Relaxed surfaces of Sc4Se3S (Cmmm)

Miller indices refer to the conventional cell with roughly a = 7.7 Å, b = 10.9 Å, c = 3.8 Å. A slab's termination, or an adsorbate's site, needn't be the most stable one. Unless it was free, the lattice is the bulk crystal's, which may come from another functional.

A (010) slab (3 S, 12 Sc and 9 Se atoms), relaxed in r2SCAN+rVV10 with the first 8 atoms held:
24
Lattice="3.792 0 0 0 7.6423 0 0 0 28.5267" pbc="T T F"
Se 1.896 0 12.837
Sc 0 2.097 12.837
S 1.896 3.821 12.837
Sc 0 5.546 12.837
Sc 1.896 3.821 15.372
Se 0 1.911 15.531
Se 0 5.732 15.531
Sc 1.896 0 15.69
S 1.896 0 7.279
Se 1.896 3.821 7.318
Sc 0 1.753 7.623
Sc 0 5.889 7.623
Sc 1.896 0 9.936
Se 0 1.906 10.197
Sc 1.896 3.821 10.225
Se 0 5.736 10.197
Se 1.896 3.821 18.111
S 1.896 0 18.179
Sc 0 1.743 18.317
Sc 0 5.899 18.317
Sc 1.896 0 20.627
Sc 1.896 3.821 20.682
Se 0 1.918 21.136
Se 0 5.724 21.136
